Relaxed point defects in TiSn7O16 (Pmmm)

Each is one defect in a periodic cell, named by the atoms that it adds and removes. Nearby atoms may have rearranged, and its site needn't be the most stable one. Unless it was free, the lattice is the bulk crystal's, which may come from another functional.

One interstitial Sn atom (O64Sn29Ti4, charge +2), loosely relaxed in r2SCAN+rVV10:
97
Lattice="-6.6795 -6.6863 6.3432 6.6795 -6.6863 6.3432 -6.6795 6.6863 6.3432" pbc="T T T"
O 0.162 -1.388 1.629
O -1.342 -3.283 3.223
O -2.033 -0.084 3.173
O -3.316 -4.599 4.726
O 3.359 -4.624 4.712
O -3.318 2.068 4.729
Sn -0.018 -3.331 4.79
O -3.442 -2.016 4.786
Sn -3.316 0.01 4.779
O 0.04 -1.268 4.854
Ti 0.046 -6.65 6.342
O 4.502 -6.662 6.34
O 1.959 -6.597 6.344
O -4.454 -6.43 6.343
O -5.446 -3.48 6.343
O 1.298 -3.384 6.343
Sn 3.316 -3.378 6.342
Sn -3.384 -3.337 6.343
O -1.342 -3.307 6.341
O -1.988 0.026 6.342
Ti -6.668 0.051 6.342
O -4.681 0.105 6.343
Sn -3.307 3.27 6.341
O -5.437 3.387 6.343
Ti -5.51 5.435 6.351
O 0.039 -7.929 7.843
O 0.037 -1.269 7.831
O -6.669 -1.225 7.824
O -0.054 -5.394 7.882
Sn -0.02 -3.331 7.895
O -3.441 -2.015 7.899
Sn -3.314 0.011 7.906
O -6.703 1.254 7.88
Sn 3.271 -6.663 7.952
Sn -3.165 -6.602 7.962
O -3.311 -4.598 7.958
O 3.364 -4.624 7.971
Sn -6.699 -3.208 7.993
O -3.315 2.07 7.953
Sn -6.786 3.244 7.991
O -6.806 -5.208 8.237
O -1.355 -9.789 9.443
Sn -3.391 -9.953 9.503
Sn 3.305 -9.966 9.509
O 1.282 -9.912 9.474
O -4.598 -6.652 9.505
Sn 0.025 -6.691 9.492
O 1.266 -3.409 9.49
Sn -3.373 -3.28 9.518
O -1.341 -3.28 9.464
O -2.032 -0.082 9.515
O -8.669 -0.046 9.458
Sn -6.656 -0.006 9.535
O -4.651 0.036 9.472
Sn 0.026 -0.026 9.451
O -5.415 3.277 9.535
Sn -6.654 -6.709 9.578
O -1.989 -6.733 9.57
O 2.029 -6.652 9.554
O -5.396 -3.235 9.553
O -8.033 -3.101 9.586
Sn -0.018 -9.893 11.035
Sn -0.102 -3.439 11.037
O -3.33 -8.709 11.138
Sn -3.346 -6.657 11.132
O -0.02 -5.43 11.147
O -3.297 -4.614 11.087
Sn -6.686 -3.314 11.123
O -3.372 -2.007 11.114
O 0.169 -1.386 11.061
Sn -3.414 0.023 11.076
Sn -9.852 0.081 11.064
O -6.729 1.292 11.145
O 0.012 -7.91 11.203
O -6.707 -5.382 11.192
O -10.285 -1.958 11.212
O -6.632 -1.243 11.184
Sn -0.349 -12.575 12.686
O -1.274 -10.316 12.684
O -1.983 -6.654 12.684
Ti -6.665 -6.628 12.686
O -4.686 -6.619 12.685
O -5.382 -3.353 12.687
Sn -3.357 -3.32 12.685
O -1.313 -3.3 12.685
O -8.001 -3.249 12.685
O -8.604 -0.009 12.682
O -3.328 -8.709 14.23
Sn -3.344 -6.657 14.236
O -6.708 -5.383 14.18
Sn -6.689 -3.315 14.249
O -10.293 -1.954 14.153
O -3.296 -4.614 14.283
O -3.366 -2.007 14.256
Sn -3.389 -9.954 15.865
O -4.598 -6.654 15.862
O -6.796 -5.209 17.135

One interstitial Sn atom (O64Sn29Ti4, charge +3, atomic moments summing to 0.9 μB), loosely relaxed in r2SCAN+rVV10:
97
Lattice="-6.6795 -6.6863 6.3432 6.6795 -6.6863 6.3432 -6.6795 6.6863 6.3432" pbc="T T T"
O 0.152 -1.339 1.551
O -1.345 -3.256 3.221
O -2.02 -0.075 3.162
Sn 0.031 -0.038 3.241
O -3.326 -4.592 4.728
O 3.363 -4.628 4.715
O -3.311 2.069 4.715
Sn -0.023 -3.329 4.792
O -3.45 -2.013 4.784
Sn -3.314 0.01 4.774
O 0.036 -1.269 4.86
O -1.961 -6.68 6.341
Ti 0.042 -6.65 6.342
O 4.558 -6.678 6.341
O 1.974 -6.6 6.343
O -4.559 -6.405 6.342
O -5.454 -3.493 6.342
O 1.295 -3.384 6.342
Sn 3.309 -3.381 6.342
Sn -3.384 -3.328 6.342
O -1.346 -3.305 6.342
O -1.99 0.042 6.342
Ti -6.663 0.064 6.342
O -4.678 0.12 6.342
Sn -3.286 3.233 6.342
O -5.426 3.339 6.342
Ti -5.428 5.337 6.345
O 0.032 -7.928 7.838
O 0.034 -1.269 7.824
O -6.668 -1.218 7.824
Sn 3.275 -6.666 7.95
O -0.052 -5.391 7.879
Sn -0.023 -3.329 7.893
O -3.451 -2.013 7.901
Sn -3.314 0.01 7.911
O -6.708 1.26 7.888
Sn -3.192 -6.591 7.963
O -3.324 -4.591 7.957
O 3.364 -4.628 7.97
Sn -6.697 -3.196 7.994
O -3.311 2.069 7.969
Sn -6.8 3.249 7.99
O -6.724 -5.243 8.187
O -1.353 -9.821 9.45
Sn 0.031 -0.039 9.443
Sn -3.397 -9.95 9.507
Sn 3.302 -9.963 9.508
O 1.278 -9.925 9.478
O -4.602 -6.672 9.51
Sn 0.022 -6.689 9.489
O 2.03 -6.651 9.55
O 1.255 -3.366 9.506
Sn -3.377 -3.276 9.52
O -1.344 -3.255 9.464
O -5.401 -3.242 9.55
O -8.676 -0.056 9.469
O -2.02 -0.075 9.523
Sn -6.658 -0.003 9.539
O -4.65 0.036 9.477
O -5.425 3.319 9.522
O -1.996 -6.743 9.559
O -8.032 -3.135 9.578
Sn -0.017 -9.883 11.034
Sn -0.119 -3.436 11.038
O -3.32 -8.714 11.14
Sn -3.338 -6.659 11.134
O -0.028 -5.426 11.14
O -3.292 -4.614 11.083
Sn -6.683 -3.316 11.122
O -3.369 -2.006 11.119
O 0.153 -1.337 11.136
Sn -3.405 0.021 11.078
Sn -9.874 0.094 11.064
O -6.73 1.295 11.148
O 0.013 -7.905 11.204
O -6.702 -5.384 11.179
O -6.645 -1.242 11.19
O -10.318 -1.951 11.252
Sn -0.342 -12.531 12.684
O -1.268 -10.35 12.685
O -1.978 -6.651 12.685
Ti -6.66 -6.624 12.686
O -4.684 -6.619 12.685
O -5.382 -3.357 12.686
O -7.993 -3.252 12.685
Sn -3.362 -3.328 12.685
O -1.314 -3.295 12.685
O -10.322 -1.949 14.117
O -3.319 -8.713 14.23
Sn -3.338 -6.659 14.236
O -6.703 -5.385 14.192
Sn -6.683 -3.316 14.249
O -3.292 -4.614 14.288
O -3.367 -2.006 14.251
Sn -3.396 -9.95 15.864
O -4.602 -6.672 15.86
O -6.724 -5.242 17.183

O in place of one Ti atom (O65Sn28Ti3, charge -2), loosely relaxed in r2SCAN+rVV10:
96
Lattice="-6.6795 -6.6863 6.3432 6.6795 -6.6863 6.3432 -6.6795 6.6863 6.3432" pbc="T T T"
O 0.068 -1.454 1.883
O -2.048 -0.003 3.2
O 3.402 -4.666 4.761
O -3.361 -4.638 4.754
Sn 0.016 -3.331 4.774
O -3.306 -2.04 4.759
Sn -3.348 -0.002 4.764
O -3.359 2.041 4.762
O 0.011 -1.269 4.861
O 2.099 -6.667 6.35
Ti -0.028 -6.646 6.347
Sn -3.344 -3.352 6.343
O -5.363 -3.272 6.347
O -4.696 -0.024 6.326
O -2 0.004 6.323
O -5.391 3.359 6.326
O -1.919 -6.662 6.353
O -1.297 -3.348 6.353
O 1.326 -3.337 6.361
Ti -6.689 -0.08 6.367
O 0.044 -7.933 7.837
O -6.676 1.25 7.845
Sn -3.401 -6.694 7.903
Sn 3.403 -6.707 7.925
O 0.053 -5.38 7.874
O 3.384 -4.662 7.93
O -3.318 -4.64 7.933
Sn -6.681 -3.394 7.92
Sn 0.009 -3.3 7.932
O -3.311 -2.039 7.925
O -6.691 -1.284 7.873
O -0.018 -1.235 7.888
Sn -3.345 -0.002 7.876
O -3.344 2.038 7.895
O -6.749 -5.331 8.03
Sn -6.665 3.32 7.96
O -1.296 -9.923 9.474
O 1.325 -9.891 9.469
Sn -6.658 -6.654 9.468
O -2.027 -6.695 9.488
Sn 0.004 -6.695 9.496
O 2.042 -6.69 9.498
Sn -3.343 -3.354 9.509
O -1.295 -3.384 9.514
Sn -10.012 -3.341 9.519
O -5.369 -3.266 9.535
O -7.985 -3.225 9.54
O -8.735 0.011 9.531
Sn -6.704 0.015 9.522
O -4.67 -0.009 9.47
O -2.073 0.031 9.46
Sn -10.006 3.338 9.518
Sn -3.324 3.322 9.511
O -4.608 -6.632 9.561
O 1.287 -3.29 9.554
O -7.983 3.173 9.564
O -5.346 3.155 9.569
Sn -3.377 -0.015 11.043
Sn 0.019 -10.03 11.094
O -3.359 -8.738 11.096
Sn -3.313 -6.697 11.112
O -3.305 -4.651 11.108
Sn -0.035 -3.434 11.134
Sn -6.681 -3.318 11.105
O -3.323 -2.052 11.084
O -9.995 -2.042 11.09
O -0.359 -1.305 11.078
Sn -10.064 0.006 11.141
O -0.003 -7.957 11.156
O -0.002 -5.456 11.159
O -6.681 -5.39 11.192
O -6.632 -1.246 11.174
O -6.633 1.276 11.186
O -0.527 -0.689 12.373
O -1.95 -0.12 12.55
Ti -6.675 -6.68 12.643
Sn -3.317 -10.042 12.681
O -1.302 -9.966 12.673
O -4.673 -6.692 12.681
O -1.997 -6.709 12.701
O -1.313 -3.409 12.714
Sn -10.034 -3.309 12.682
O -7.992 -3.297 12.677
O -5.357 -3.306 12.671
Sn -3.334 -3.348 12.685
O -11.278 -0.052 12.684
O -6.671 -5.36 14.141
Sn -6.671 -3.306 14.245
O -3.356 -8.741 14.267
Sn -3.36 -6.7 14.268
O -3.382 -4.658 14.272
O -10.023 -2.055 14.293
O -3.263 -2.05 14.269
Sn -6.699 -6.556 15.829
O -4.659 -6.757 15.85
O -6.642 -5.28 17.285

O in place of one Ti atom (O65Sn28Ti3, charge -4), loosely relaxed in r2SCAN+rVV10:
96
Lattice="-6.6795 -6.6863 6.3432 6.6795 -6.6863 6.3432 -6.6795 6.6863 6.3432" pbc="T T T"
O -0.094 -1.422 1.755
Sn -0.005 0.003 3.072
Sn -3.346 -3.342 3.183
O -2.068 0.038 3.218
Sn -3.36 3.348 3.192
O 3.341 -4.622 4.744
O -3.355 -4.619 4.768
Sn -0.006 -3.331 4.779
O -3.315 -2.03 4.776
O -0.005 -1.266 4.836
Sn -3.336 0.008 4.788
O -3.323 2.046 4.791
O -1.95 -6.672 6.338
O -4.614 -6.66 6.361
O 1.937 -6.696 6.353
Ti -0.001 -6.649 6.351
O 4.588 -6.532 6.405
Sn -3.352 -3.352 6.358
Sn 3.355 -3.366 6.359
O -5.37 -3.26 6.352
O -1.309 -3.337 6.366
O 1.314 -3.342 6.352
Ti -6.666 -0.02 6.375
O -4.678 0.002 6.359
O -1.998 0.007 6.358
O -5.382 3.265 6.355
O 0.023 -1.24 7.824
O -0.007 -7.94 7.877
Sn -3.386 -6.666 7.885
Sn 3.364 -6.674 7.913
O -0.016 -5.392 7.871
Sn -6.679 -3.362 7.94
Sn 0.018 -3.308 7.942
O -3.33 -2.022 7.93
O -6.674 -1.27 7.877
Sn -3.332 0.012 7.938
O -6.631 1.242 7.9
O -3.319 2.047 7.937
Sn -6.7 3.342 7.945
O -3.336 -4.612 7.966
O 3.308 -4.615 7.967
O -6.641 -5.283 8.07
Sn -3.347 -10.009 9.526
O -1.317 -9.895 9.489
O 1.302 -9.907 9.493
O -4.621 -6.71 9.542
O -2.04 -6.676 9.503
Sn -0.002 -6.683 9.51
O 2.033 -6.693 9.522
O 1.287 -3.557 9.526
O -1.306 -3.385 9.5
Sn -3.345 -3.312 9.532
O -8.003 -3.23 9.546
O -8.698 0.001 9.545
O -2.022 -0.032 9.498
O -5.372 -3.198 9.556
Sn -6.659 -0.006 9.557
O -4.61 -0.007 9.562
O -8 3.185 9.573
O -5.374 3.251 9.556
O 0.617 -1.323 10.68
Sn -0.008 -10.033 11.114
O -3.35 -8.716 11.129
Sn -3.338 -6.679 11.11
O -3.37 -4.641 11.1
Sn -0.046 -3.397 11.145
Sn -6.692 -3.336 11.114
O -10.015 -2.04 11.094
O -3.341 -2.044 11.129
Sn -10.105 0.012 11.142
O 0.005 -7.954 11.179
O -0.005 -5.453 11.172
O -6.676 -5.4 11.175
O -6.684 -1.271 11.181
Sn -3.239 0.007 11.176
O -6.66 1.288 11.186
O -0.592 -1.516 11.572
Ti -6.665 -6.687 12.644
O -1.315 -9.937 12.707
O -4.664 -6.668 12.685
O -1.98 -6.692 12.685
Sn -10.046 -3.309 12.698
O -8.006 -3.303 12.689
O -5.374 -3.306 12.688
Sn -3.336 -3.337 12.706
O -1.353 -3.65 12.767
O -6.692 -5.35 14.138
O -3.394 -8.713 14.284
Sn -3.295 -6.672 14.258
O -3.399 -4.638 14.278
Sn -6.688 -3.299 14.262
O -10.036 -2.04 14.29
O -3.315 -2.044 14.294
Sn -6.651 -6.532 15.83
O -4.576 -6.539 15.785
O -6.731 -5.277 17.314

O in place of one Ti atom (O65Sn28Ti3, charge -1, atomic moments summing to 0.9 μB), loosely relaxed in r2SCAN+rVV10:
96
Lattice="-6.6795 -6.6863 6.3432 6.6795 -6.6863 6.3432 -6.6795 6.6863 6.3432" pbc="T T T"
O 0.006 -1.433 1.752
Sn -3.328 -3.345 3.173
O -2.052 -0.016 3.198
O -3.343 -4.64 4.747
O 3.391 -4.671 4.754
Sn 0.013 -3.331 4.782
O -3.312 -2.043 4.763
O 0.003 -1.264 4.817
Sn -3.348 -0.006 4.777
O -3.358 2.037 4.761
O -1.919 -6.657 6.347
Ti -0.042 -6.64 6.346
Sn -3.343 -3.361 6.344
O -5.364 -3.293 6.345
O -4.7 -0.026 6.333
O -1.995 0.002 6.328
O -5.383 3.344 6.335
O 2.121 -6.668 6.351
O -1.296 -3.343 6.357
O 1.324 -3.328 6.361
Ti -6.693 -0.106 6.364
O 0.048 -7.929 7.836
Sn -3.397 -6.693 7.898
O 0.053 -5.377 7.881
O 3.374 -4.662 7.938
O -3.301 -4.641 7.943
Sn -6.68 -3.409 7.92
Sn 0.011 -3.299 7.938
O -3.314 -2.042 7.923
O -6.697 -1.298 7.87
O -0.015 -1.235 7.88
Sn -3.344 -0.007 7.879
O -6.684 1.233 7.855
O -3.345 2.033 7.907
Sn -6.668 3.276 7.949
Sn 3.357 -6.7 7.957
O -6.751 -5.354 8.006
O -1.289 -9.945 9.478
O 1.32 -9.918 9.474
O -4.627 -6.678 9.547
O -2.037 -6.698 9.489
Sn -0.009 -6.701 9.498
O 2.027 -6.696 9.523
Sn -6.67 -6.65 9.463
Sn -10.008 -3.335 9.524
O -5.369 -3.28 9.531
Sn -3.339 -3.347 9.512
O -1.282 -3.326 9.541
O -7.979 -3.242 9.539
O -8.739 0.004 9.532
Sn -6.709 -0.005 9.524
O -4.673 -0.01 9.465
O -2.063 0.004 9.472
O -5.357 3.249 9.549
O 1.287 -3.273 9.566
O -7.973 3.224 9.551
Sn -3.389 -0.017 11.037
Sn 0.019 -10.041 11.097
O -3.347 -8.742 11.099
Sn -3.324 -6.7 11.108
O -3.31 -4.654 11.102
Sn -0.019 -3.458 11.144
Sn -6.676 -3.317 11.107
O -9.993 -2.043 11.098
O -3.326 -2.048 11.091
Sn -10.07 0.004 11.136
O -0.01 -7.969 11.158
O -0.01 -5.468 11.159
O -6.68 -5.392 11.187
O -0.312 -1.253 11.197
O -6.627 -1.246 11.181
O -6.621 1.28 11.175
O -0.477 -0.484 12.39
Ti -6.674 -6.673 12.631
O -1.918 -0.157 12.575
Sn -3.319 -10.046 12.683
O -1.303 -10 12.672
O -4.679 -6.696 12.678
O -2.001 -6.711 12.695
Sn -3.337 -3.351 12.685
O -1.309 -3.386 12.708
Sn -10.023 -3.32 12.684
O -7.986 -3.302 12.677
O -5.356 -3.31 12.673
O -11.282 -0.036 12.684
O -6.673 -5.358 14.13
Sn -6.669 -3.302 14.243
O -3.351 -8.743 14.267
Sn -3.357 -6.702 14.264
O -3.367 -4.658 14.272
O -10.011 -2.055 14.285
O -3.27 -2.043 14.267
O -4.665 -6.759 15.845
Sn -6.696 -6.559 15.797
Sn -9.999 -3.355 15.853
O -6.648 -5.308 17.291

O in place of one Ti atom (O65Sn28Ti3, charge -3, atomic moments summing to 0.9 μB), loosely relaxed in r2SCAN+rVV10:
96
Lattice="-6.6795 -6.6863 6.3432 6.6795 -6.6863 6.3432 -6.6795 6.6863 6.3432" pbc="T T T"
O -0.063 -1.428 1.701
Sn -0.006 -0.013 3.05
Sn -3.346 -3.334 3.185
O -2.063 0.031 3.211
O 3.344 -4.621 4.748
O -3.344 -4.615 4.765
Sn -0.003 -3.33 4.79
O -3.314 -2.029 4.777
O -0.006 -1.266 4.826
Sn -3.339 0.006 4.782
O -3.359 2.047 4.787
O -1.994 0.007 6.35
O -5.396 3.316 6.346
O -1.934 -6.654 6.362
O 1.95 -6.678 6.352
Ti 0.008 -6.636 6.354
O 4.597 -6.57 6.393
Sn 3.354 -3.362 6.359
O -5.368 -3.258 6.352
Sn -3.351 -3.347 6.361
O -1.307 -3.326 6.377
O 1.311 -3.323 6.365
Ti -6.666 -0.079 6.386
O -4.68 -0.02 6.36
O 0.003 -7.935 7.861
Sn -3.401 -6.667 7.89
Sn 3.364 -6.679 7.912
O 0.006 -5.375 7.897
Sn -6.675 -3.378 7.939
O -3.312 -2.025 7.941
O -6.678 -1.283 7.89
O 0.018 -1.222 7.872
Sn -3.326 0.011 7.93
O -6.628 1.237 7.89
O -3.343 2.05 7.922
O -6.622 -5.302 8.045
O -3.322 -4.612 7.97
O 3.29 -4.62 7.968
Sn 0.01 -3.293 7.951
Sn -6.694 3.322 7.966
Sn -3.342 -10.013 9.522
O -1.312 -9.921 9.481
O 1.302 -9.921 9.488
O -4.625 -6.707 9.548
O -2.039 -6.682 9.501
Sn -0.004 -6.708 9.503
O 2.033 -6.705 9.518
Sn -10.026 -3.335 9.534
O -7.995 -3.25 9.546
Sn -3.348 -3.317 9.538
O -8.693 0.011 9.537
O -2.015 -0.001 9.489
O -1.292 -3.354 9.552
O 1.281 -3.415 9.556
O -5.371 -3.203 9.557
Sn -6.652 0.001 9.557
O -4.609 -0.007 9.554
O -7.997 3.205 9.577
O -5.372 3.248 9.567
O 0.449 -1.27 10.867
Sn -0.006 -10.049 11.113
O -3.345 -8.721 11.124
Sn -3.333 -6.687 11.112
O -3.356 -4.646 11.105
Sn -6.688 -3.331 11.111
O -10.02 -2.033 11.091
O -3.319 -2.041 11.131
Sn -10.039 0.023 11.148
O -0.004 -7.975 11.177
O 0.019 -5.498 11.167
O -6.673 -5.403 11.172
Sn -0.029 -3.494 11.163
O -6.685 -1.259 11.186
Sn -3.255 0.018 11.161
O -6.662 1.293 11.187
O -0.784 -1.45 11.47
Ti -6.665 -6.68 12.613
O -1.311 -9.955 12.706
O -4.667 -6.683 12.686
O -1.979 -6.693 12.692
O -1.334 -3.616 12.744
Sn -10.044 -3.301 12.693
O -8.006 -3.301 12.68
O -5.37 -3.297 12.679
Sn -3.338 -3.346 12.706
O -11.275 0.006 12.675
O -6.675 -5.331 14.101
O -3.367 -8.719 14.283
Sn -3.311 -6.682 14.263
O -3.393 -4.648 14.286
Sn -6.686 -3.288 14.251
O -3.308 -2.051 14.286
O -10.036 -2.04 14.289
O -4.594 -6.635 15.819
Sn -6.645 -6.479 15.78
O -6.711 -5.299 17.32

O in place of one Ti atom (O65Sn28Ti3, charge +1, atomic moments summing to 0.8 μB), loosely relaxed in r2SCAN+rVV10:
96
Lattice="-6.6795 -6.6863 6.3432 6.6795 -6.6863 6.3432 -6.6795 6.6863 6.3432" pbc="T T T"
O -0.16 -1.447 1.82
Sn -3.331 -3.339 3.169
O -2.028 0.042 3.18
O -3.304 -2.033 4.746
O 3.374 -4.672 4.758
O -3.338 -4.636 4.76
Sn 0.024 -3.321 4.778
O 0.01 -1.255 4.818
Sn -3.334 0.007 4.78
O -3.369 2.053 4.764
O -1.958 -6.656 6.342
O 2.108 -6.672 6.35
Ti -0.03 -6.647 6.346
O -5.355 -3.315 6.342
Sn -3.327 -3.325 6.343
O -1.29 -3.34 6.347
O -4.696 -0.026 6.329
O -1.987 0.012 6.33
O -5.39 3.415 6.334
O 1.326 -3.329 6.359
O 0.029 -7.928 7.845
Sn -3.319 -6.68 7.937
O -6.665 -5.408 7.932
O 0.041 -5.389 7.876
O 3.372 -4.667 7.931
O -3.317 -4.641 7.925
Sn -6.659 -3.383 7.918
Sn 0.01 -3.317 7.928
O -3.317 -2.036 7.934
O -6.704 -1.313 7.873
O -0.017 -1.25 7.873
Sn -3.346 0.002 7.873
O -6.682 1.208 7.856
O -3.374 2.045 7.909
Sn -6.654 3.216 7.929
Sn 3.335 -6.694 7.968
O -4.689 -0.014 9.446
O -1.285 -9.999 9.496
O 1.309 -9.98 9.494
O -4.615 -6.683 9.539
O -2.018 -6.688 9.523
Sn 0.006 -6.694 9.507
O 2.035 -6.693 9.536
Sn -6.647 -6.613 9.537
Sn -3.338 -3.352 9.513
Sn -10.011 -3.333 9.526
O -7.969 -3.338 9.53
O -5.373 -3.321 9.53
O -1.282 -3.334 9.534
O -8.737 0.006 9.532
Sn -6.716 -0.027 9.524
O -2.064 0.044 9.476
O -7.959 3.315 9.521
O -5.362 3.28 9.53
O 1.284 -3.266 9.562
Sn -3.432 -0.013 11.015
Sn 0.013 -10.032 11.109
O -3.328 -8.74 11.102
Sn -3.324 -6.697 11.13
O -3.313 -4.654 11.106
Sn -0.021 -3.458 11.134
Sn -6.668 -3.317 11.12
O -10.012 -2.017 11.112
O -3.346 -2.043 11.085
O -0.34 -1.23 11.142
Sn -10.058 0.024 11.126
O -0.009 -7.977 11.158
O 0.006 -5.466 11.177
O -6.663 -5.382 11.199
O -6.646 -1.253 11.188
O -6.642 1.279 11.165
O -0.531 -0.404 12.259
O -1.907 -0.193 12.509
O -1.295 -10.069 12.682
Sn -3.323 -10.041 12.686
Ti -0.01 -6.786 12.691
Ti -6.668 -6.682 12.665
O -4.681 -6.699 12.692
O -1.991 -6.709 12.701
O -1.303 -3.363 12.704
Sn -10.017 -3.322 12.688
O -7.987 -3.308 12.681
O -5.357 -3.312 12.687
Sn -3.339 -3.346 12.683
O -11.335 -0.103 12.743
O -6.671 -5.366 14.136
Sn -6.674 -3.306 14.248
O -3.328 -8.742 14.275
Sn -3.347 -6.698 14.266
O -3.341 -4.65 14.277
O -10.007 -2.036 14.282
O -3.3 -2.028 14.265
Sn -6.698 -6.582 15.773
O -4.665 -6.746 15.853
Sn -10.002 -3.352 15.857
O -6.535 -5.35 17.332

O in place of one Sn atom (O65Sn27Ti4, charge -2), loosely relaxed in r2SCAN+rVV10:
96
Lattice="-6.6795 -6.6863 6.3432 6.6795 -6.6863 6.3432 -6.6795 6.6863 6.3432" pbc="T T T"
O -0.335 -1.235 1.579
O -0.518 -0.615 2.849
O -1.953 -0.081 3.037
O 1.272 -3.336 3.173
Sn -3.328 3.324 3.168
O 3.331 -4.647 4.74
O -3.274 -2.053 4.746
O -3.397 -4.661 4.773
Sn 0.003 -3.356 4.804
Sn -3.28 -0.027 4.78
O -3.308 2.015 4.754
O 0.002 -1.402 5.119
Sn 3.345 -3.352 6.342
O -5.357 -3.222 6.317
O -4.683 -0.015 6.323
O -2.023 -6.682 6.372
O -1.322 -3.47 6.379
O 1.332 -3.453 6.378
Sn -3.335 -3.343 6.351
O -2.023 0.007 6.361
Sn -3.346 3.338 6.35
O -5.395 3.436 6.393
O -6.67 -5.279 7.562
Sn 3.323 -6.703 7.844
O 0.024 -7.954 7.877
O 0.043 -5.416 7.864
O 3.387 -4.668 7.928
O -3.393 -4.641 7.919
Sn -6.669 -3.305 7.914
Sn 0.005 -3.325 7.931
O -3.319 -2.043 7.939
O -6.695 -1.251 7.868
O 0 -1.302 7.915
Sn -3.349 -0.002 7.905
O -6.68 1.263 7.869
O -3.385 2.042 7.935
Sn -3.401 -6.689 7.967
Sn -6.722 3.3 7.956
Sn -3.356 -10.005 9.516
O -1.305 -9.993 9.52
O 1.3 -9.976 9.517
O -4.628 -6.721 9.512
O -1.987 -6.658 9.526
O 2.11 -6.678 9.514
Sn 0.028 -6.645 9.517
Sn -3.347 -3.365 9.515
O -1.3 -3.405 9.525
O 1.312 -3.393 9.533
O -7.972 -3.326 9.505
O -5.388 -3.287 9.514
O -8.721 -0.001 9.528
Sn -6.692 -0.012 9.532
O -4.665 -0.013 9.499
O -2.059 0.026 9.498
Sn -0.003 -0.01 9.479
O -7.992 3.259 9.551
Sn -0.003 -10 11.105
O -3.343 -8.74 11.116
O 0.029 -7.928 11.147
Sn -3.415 -6.689 11.077
O -3.344 -4.635 11.116
Sn -6.683 -3.385 11.116
Sn -0.001 -3.289 11.118
O -10.028 -2.062 11.097
O -3.324 -2.041 11.087
O -0.021 -1.258 11.117
Sn -10.041 -0.02 11.134
Sn -3.352 -0.002 11.079
O 0.048 -5.374 11.194
O -6.711 -1.289 11.176
O -6.681 1.257 11.169
O -6.691 -5.355 11.336
Ti -6.658 -6.683 12.546
O -2.028 0.01 12.633
Ti -0.007 -13.208 12.687
O -1.312 -9.933 12.667
O -4.644 -6.681 12.715
O -1.987 -6.683 12.659
Ti -0.022 -6.681 12.664
O -8.005 -3.278 12.703
O -5.366 -3.265 12.704
Sn -3.349 -3.34 12.683
O -1.311 -3.335 12.698
O -11.392 -0.08 12.693
Ti -6.72 -0.029 12.702
O -4.703 -0.021 12.651
O -3.335 -8.74 14.28
Sn -3.334 -6.696 14.253
O -6.672 -5.395 14.252
O -3.324 -4.649 14.27
Sn -6.689 -3.365 14.263
O -9.998 -2.051 14.267
O -3.322 -2.052 14.276
O -4.625 -6.687 15.863
Sn -3.348 -3.369 15.862
O -6.675 -5.374 17.457

O in place of one Sn atom (O65Sn27Ti4, charge -4), loosely relaxed in r2SCAN+rVV10:
96
Lattice="-6.6795 -6.6863 6.3432 6.6795 -6.6863 6.3432 -6.6795 6.6863 6.3432" pbc="T T T"
O -1.801 -0.53 2.751
Sn -3.309 3.271 3.19
O -1.945 0.707 3.578
O 3.345 -4.655 4.749
O -3.334 -4.629 4.74
O -3.284 -2.023 4.747
Sn 0.005 -3.325 4.768
Sn -3.339 0.023 4.822
O -3.479 2.09 4.838
O -0.013 -1.362 5.018
Sn 3.349 -3.359 6.349
O -5.345 -3.253 6.322
Sn -3.327 -3.329 6.333
O -5.36 3.256 6.343
O -1.99 -6.68 6.37
Ti -0.014 -6.688 6.357
O -1.31 -3.438 6.36
O 1.33 -3.423 6.355
O -4.696 -0.029 6.37
O -2.02 0.013 6.399
Ti -6.669 -6.693 6.493
O -6.597 5.291 7.592
O -6.67 -5.33 7.662
O 0.014 -7.968 7.857
Sn 3.378 -6.725 7.872
O 0.037 -5.416 7.861
O 3.363 -4.677 7.913
O -3.348 -4.627 7.908
Sn -6.671 -3.368 7.913
Sn 0.014 -3.321 7.92
O -3.314 -2.039 7.935
O -6.693 -1.282 7.864
O 0.008 -1.297 7.916
Sn -3.328 0.007 7.928
O -6.682 1.258 7.863
O -3.338 2.049 7.944
Sn -6.675 3.342 7.909
Sn -3.411 -6.674 7.954
Sn -3.342 -10.022 9.521
O -1.293 -9.987 9.511
O 1.316 -9.973 9.515
Sn 3.359 -10.008 9.494
O -4.621 -6.698 9.509
O -1.986 -6.68 9.515
Sn 0.028 -6.695 9.51
O 2.077 -6.718 9.507
Sn -3.336 -3.363 9.505
O -1.29 -3.414 9.517
O 1.321 -3.402 9.503
O -7.961 -3.271 9.525
O -5.374 -3.282 9.507
O -8.7 0.004 9.514
Sn -6.678 -0.009 9.514
O -4.65 -0.01 9.512
O -2.049 0.002 9.516
O -7.969 3.264 9.502
O -5.381 3.287 9.515
Sn 0.013 -10.064 11.105
O -3.333 -8.753 11.113
Sn -3.42 -6.706 11.071
O -3.358 -4.656 11.09
Sn -6.663 -3.361 11.114
Sn 0.028 -3.324 11.109
O -3.324 -2.059 11.082
O -10.001 -2.032 11.086
O 0.022 -1.298 11.101
Sn -10.009 0.007 11.118
Sn -3.336 -0.015 11.101
O 0.027 -7.969 11.164
O 0.041 -5.422 11.166
O -6.682 -1.273 11.166
O -6.678 1.271 11.162
O -6.55 -5.311 11.425
Ti -6.67 -6.691 12.533
O -2.012 -0.011 12.612
O -1.309 -9.958 12.665
O -4.637 -6.746 12.716
O -1.993 -6.697 12.653
Ti -0.026 -6.697 12.67
Sn -3.338 -3.388 12.667
O -1.316 -3.446 12.658
Sn -10.022 -3.299 12.706
O -7.996 -3.284 12.697
O -5.354 -3.24 12.696
O -11.316 0.016 12.656
O -4.686 -0.011 12.673
O -3.39 -2.098 14.214
O -3.319 -8.764 14.297
Sn -3.329 -6.717 14.252
O -6.655 -5.402 14.265
O -3.34 -4.675 14.274
Sn -6.665 -3.377 14.256
O -10.011 -2.038 14.284
Sn -6.663 -6.693 15.856
O -4.603 -6.693 15.856
O -6.655 -5.401 17.451
